Relaxed point defects in LaMnAsO (P4/nmm)

Each is one defect in a periodic cell, named by the atoms that it adds and removes. Nearby atoms may have rearranged, and its site needn't be the most stable one. Unless it was free, the lattice is the bulk crystal's, which may come from another functional.

One interstitial Ni atom (As16La16Mn16NiO16), relaxed in r2SCAN with the lattice free:
65
Lattice="-8.2401 -8.2401 0 -8.2401 8.2401 0.0001 8.2401 0.0001 -9.1567" pbc="T T T"
Mn -1.041 -3.088 -9.154
Mn 3.074 -3.088 -9.154
Mn -3.104 -1.025 -9.154
Mn 5.137 -1.025 -9.154
Mn -3.104 3.09 -9.154
Mn 5.137 3.09 -9.154
Mn -1.041 5.153 -9.154
Mn 3.074 5.153 -9.154
Mn 1.017 -1.021 -9.132
Mn -1.037 1.032 -9.132
Mn 3.07 1.032 -9.132
Mn 1.017 3.086 -9.132
Ni -7.223 1.032 -8.201
As -1.004 -5.187 -7.685
As -5.203 -0.988 -7.685
As -5.203 3.053 -7.685
As -1.004 7.252 -7.685
As -1.053 -1.037 -7.64
As 3.086 -1.037 -7.64
As -1.053 3.102 -7.64
As 3.086 3.102 -7.64
La -3.086 -7.208 -5.773
La -7.223 -3.07 -5.772
La -3.103 -3.088 -5.79
La 1.017 -3.105 -5.772
La -3.121 1.032 -5.772
La 1.017 1.032 -5.792
La -3.103 5.152 -5.789
La -7.223 1.032 -5.59
O -3.103 -5.14 -4.581
O -5.156 -3.087 -4.581
O -1.051 -3.088 -4.581
O -3.104 -1.035 -4.581
O 1.017 -1.033 -4.591
O -1.049 1.032 -4.591
O 3.082 1.032 -4.591
O -3.104 3.1 -4.581
O 1.017 3.098 -4.591
O -5.156 5.152 -4.581
O -1.051 5.153 -4.581
O -3.103 7.205 -4.581
O -7.223 -1.068 -4.49
O -9.323 1.032 -4.49
O -5.123 1.032 -4.49
O -7.223 3.132 -4.49
La -5.164 -5.148 -3.385
La -1.043 -1.028 -3.385
La -1.043 3.092 -3.385
La -5.164 7.212 -3.385
La -9.307 -1.051 -3.326
La -5.14 -1.051 -3.326
La -9.307 3.116 -3.326
La -5.14 3.116 -3.326
As -7.223 -7.208 -1.594
As -11.344 -3.088 -1.497
As -3.103 -3.088 -1.497
As -7.223 -3.037 -1.531
As -11.293 1.032 -1.531
As -7.223 1.032 -1.481
As -3.154 1.032 -1.531
As -7.223 5.102 -1.531
Mn -7.223 -5.065 -0.109
Mn -13.321 1.032 -0.109
Mn -1.126 1.032 -0.109
Mn -7.223 7.13 -0.109
